Relaxed structures: Fm-3m TaN(100) on P4/nmm NdOBr(001)

8 cells of TaN(100) on 5 of NdOBr(001), with [010] along [120]; the film is strained by +3.1% and +3.1% in the plane and −1.0% along its normal. The learned potential PET-MAD placed the film on the substrate, for up to three pairs of terminations. DFT then relaxed up to 6 Å on each side of the interface, with the rest of the substrate held and the rest of the film rigid, and the same atoms of each slab alone.

The interface (30 Br, 48 N, 30 Nd, 30 O and 48 Ta atoms), relaxed in r2SCAN+rVV10:
186
Lattice="4.0469 8.0938 0 -8.0938 4.0469 0 0 0 48" pbc="T T F"
Br -6.072 4.049 6.664
Br -2.025 4.049 6.664
Br 2.022 4.049 6.664
Br -2.025 8.096 6.664
Br 2.022 8.096 6.664
Nd -4.046 2.024 8.292
Nd 0.001 2.024 8.292
Nd -4.046 6.071 8.292
Nd 0.001 6.071 8.292
Nd -4.046 10.118 8.292
O -2.019 2.025 9.527
O -8.09 4.048 9.529
O -4.043 4.048 9.529
O 0.004 4.049 9.529
O -6.066 6.071 9.527
O -2.019 6.071 9.527
O 2.028 6.071 9.527
O -4.043 8.095 9.529
O 0.004 8.095 9.529
O -2.019 10.118 9.527
Nd -6.069 4.049 10.77
Nd -2.022 4.049 10.77
Nd 2.025 4.049 10.77
Nd -2.022 8.096 10.77
Nd 2.025 8.096 10.77
Br -4.047 2.023 12.304
Br 0 2.023 12.304
Br -4.047 6.07 12.304
Br 0 6.07 12.304
Br -4.047 10.117 12.304
Br -6.07 4.047 14.416
Br -2.023 4.047 14.416
Br 2.023 4.047 14.416
Br -2.023 8.094 14.416
Br 2.023 8.094 14.416
Nd -4.047 2.023 15.93
Nd 0 2.023 15.93
Nd -4.047 6.07 15.93
Nd 0 6.07 15.93
Nd -4.047 10.117 15.93
O 0 0 17.11
O -2.023 2.023 17.11
O -4.047 4.047 17.11
O 0 4.047 17.11
O -6.07 6.07 17.11
O -2.023 6.07 17.11
O 2.023 6.07 17.11
O -4.047 8.094 17.11
O 0 8.094 17.11
O -2.023 10.117 17.11
Nd -6.07 4.047 18.29
Nd -2.023 4.047 18.29
Nd 2.023 4.047 18.29
Nd -2.023 8.094 18.29
Nd 2.023 8.094 18.29
Br -4.047 2.023 19.804
Br 0 2.023 19.804
Br -4.047 6.07 19.804
Br 0 6.07 19.804
Br -4.047 10.117 19.804
Br -6.07 4.047 21.916
Br -2.023 4.047 21.916
Br 2.023 4.047 21.916
Br -2.023 8.094 21.916
Br 2.023 8.094 21.916
Nd 0.012 2.018 23.414
Nd -4.039 6.072 23.432
Nd -0.006 6.062 23.41
Nd -4.043 10.121 23.424
Nd -4.048 2.025 23.465
O -1.997 2.019 24.6
O -8.085 4.049 24.617
O 0.001 4.037 24.595
O -4.04 4.062 24.63
O -6.058 6.069 24.602
O -2.02 6.065 24.624
O 2.014 6.07 24.585
O -4.039 8.105 24.607
O -0.008 8.068 24.6
O -2.039 10.121 24.633
Nd -2.002 4.038 25.788
Nd -6.068 4.061 25.799
Nd 2.022 4.051 25.774
Nd -2.026 8.085 25.79
Nd 2.022 8.082 25.765
Br 0.06 10.05 27.215
Br 0.171 2.027 27.4
Br -0.03 5.91 27.418
Br -4.037 6.233 27.402
Br -4.257 10.202 27.402
N -1.223 3.145 30.046
N -3.162 9.167 30.121
N -4.162 2.289 30.19
N -2.102 6.291 30.175
N -0.102 0.171 30.309
N 1.864 4.207 30.281
N -5.151 5.208 30.32
N 0.846 7.348 30.328
Ta 0.696 2.3 30.421
Ta -0.247 5.14 30.414
Ta -4.09 7.056 30.442
Ta -4.921 10.278 30.423
Ta -2.321 1.232 30.475
Ta -3.031 4.233 30.458
Ta -1.181 8.437 30.453
Ta -2.138 11.177 30.462
Ta -4.127 2.065 32.435
Ta -1.01 3.242 32.367
Ta -2.292 6.211 32.425
Ta -3.206 9.393 32.399
N -1.942 1.228 32.483
N 0.988 2.03 32.466
N -5.988 3.304 32.481
N -3.104 4.038 32.484
Ta 1.723 4.186 32.507
Ta -4.981 5.303 32.498
N -0.178 5.423 32.454
N 2.718 6.214 32.465
N -4.242 7.458 32.484
Ta 0.825 7.455 32.518
Ta 4.006 8.106 32.53
N -1.314 8.192 32.476
N -0.175 0.416 34.639
N -4.231 2.377 34.592
Ta 0.896 2.42 34.624
N -1.265 3.17 34.555
Ta -3.171 4.427 34.64
Ta 0.036 5.07 34.598
N -5.345 5.199 34.631
N -1.891 6.266 34.577
Ta 3.134 6.302 34.634
Ta -4.018 7.123 34.647
N 1.011 7.051 34.637
N -5.913 8.338 34.624
Ta -0.925 8.284 34.64
N -3.033 9.116 34.561
Ta 1.732 9.21 34.612
Ta -2.336 11.258 34.607
Ta -0.22 0.153 36.729
Ta -4.267 2.176 36.729
Ta -1.232 3.188 36.729
Ta 1.804 4.2 36.729
Ta -5.278 5.211 36.729
Ta -2.243 6.223 36.729
Ta 0.792 7.235 36.729
Ta -3.255 9.258 36.729
N -2.269 1.158 36.791
N 0.766 2.17 36.791
N -6.316 3.182 36.791
N -3.281 4.193 36.791
N -0.246 5.205 36.791
N 2.79 6.217 36.791
N -4.293 7.229 36.791
N -1.257 8.24 36.791
N 0.056 0.244 38.869
N -3.99 2.267 38.869
N -0.955 3.279 38.869
N 2.08 4.291 38.869
N -5.002 5.303 38.869
N -1.967 6.314 38.869
N 1.068 7.326 38.869
N -2.979 9.35 38.869
Ta -1.975 1.247 39
Ta 1.06 2.259 39
Ta -6.022 3.271 39
Ta -2.987 4.282 39
Ta 0.048 5.294 39
Ta 3.083 6.306 39
Ta -3.999 7.317 39
Ta -0.964 8.329 39
Ta -0.164 0.166 40.939
Ta -4.211 2.189 40.939
Ta -1.176 3.201 40.939
Ta 1.86 4.212 40.939
Ta -5.223 5.224 40.939
Ta -2.187 6.236 40.939
Ta 0.848 7.248 40.939
Ta -3.199 9.271 40.939
N -2.169 1.185 41.248
N 0.866 2.197 41.248
N -6.216 3.208 41.248
N -3.181 4.22 41.248
N -0.146 5.232 41.248
N 2.89 6.244 41.248
N -4.192 7.255 41.248
N -1.157 8.267 41.248

The strained slab of Fm-3m TaN(100) alone (48 N and 48 Ta atoms), relaxed in r2SCAN+rVV10:
96
Lattice="4.0469 8.0938 0 -8.0938 4.0469 0 0 0 25.6" pbc="T T F"
N -3.04 9.229 7.144
N -1.019 3.159 7.151
N -0.028 0.215 7.295
N -4.083 2.285 7.302
N 1.99 4.308 7.299
N -2.051 6.286 7.296
N 0.923 7.329 7.349
N -5.147 5.309 7.35
Ta -2.011 1.136 7.577
Ta 0.994 2.364 7.568
Ta -6.218 3.153 7.565
Ta -2.911 4.189 7.563
Ta -0.145 5.179 7.565
Ta -4.035 7.212 7.577
Ta -1.032 8.433 7.569
Ta -4.933 10.257 7.562
Ta -1.104 3.38 9.496
Ta -3.12 9.445 9.494
Ta -0.181 0.11 9.554
N -2.045 1.406 9.605
Ta -4.2 2.131 9.564
N 0.791 2.093 9.577
N -6.091 3.427 9.586
N -3.278 4.146 9.583
Ta 1.876 4.15 9.562
N -0.011 5.448 9.586
Ta -5.147 5.454 9.575
Ta -2.197 6.175 9.556
N 2.803 6.165 9.583
N -4.06 7.469 9.604
Ta 0.934 7.474 9.576
N -1.223 8.159 9.577
Ta -1.936 1.081 11.745
N -3.865 2.293 11.707
Ta 1.062 2.35 11.719
Ta -5.988 3.07 11.734
N -1.082 3.177 11.666
N -7.909 4.314 11.694
Ta -2.992 4.404 11.728
Ta 0.081 5.093 11.735
N -5.124 5.175 11.722
N -1.839 6.339 11.695
Ta 3.074 6.43 11.729
Ta -3.96 7.151 11.745
N 0.943 7.2 11.722
N -5.89 8.363 11.706
Ta -0.964 8.424 11.72
N -3.108 9.25 11.665
Ta -0.229 0.189 13.823
Ta -4.276 2.212 13.823
Ta -1.241 3.224 13.823
Ta 1.794 4.235 13.823
Ta -5.288 5.247 13.823
Ta -2.253 6.259 13.823
Ta 0.782 7.271 13.823
Ta -3.265 9.294 13.823
N -2.278 1.194 13.884
N 0.757 2.206 13.884
N -6.325 3.218 13.884
N -3.29 4.229 13.884
N -0.255 5.241 13.884
N 2.78 6.253 13.884
N -4.302 7.264 13.884
N -1.267 8.276 13.884
N 0.047 0.28 15.962
N -4 2.303 15.962
N -0.965 3.315 15.962
N 2.07 4.327 15.962
N -5.012 5.338 15.962
N -1.976 6.35 15.962
N 1.059 7.362 15.962
N -2.988 9.385 15.962
Ta -1.985 1.283 16.093
Ta 1.05 2.295 16.093
Ta -6.032 3.307 16.093
Ta -2.996 4.318 16.093
Ta 0.039 5.33 16.093
Ta 3.074 6.342 16.093
Ta -4.008 7.353 16.093
Ta -0.973 8.365 16.093
Ta -0.173 0.201 18.032
Ta -4.22 2.225 18.032
Ta -1.185 3.237 18.032
Ta 1.85 4.248 18.032
Ta -5.232 5.26 18.032
Ta -2.197 6.272 18.032
Ta 0.838 7.283 18.032
Ta -3.209 9.307 18.032
N -2.178 1.221 18.341
N 0.857 2.232 18.341
N -6.225 3.244 18.341
N -3.19 4.256 18.341
N -0.155 5.268 18.341
N 2.88 6.279 18.341
N -4.202 7.291 18.341
N -1.167 8.303 18.341
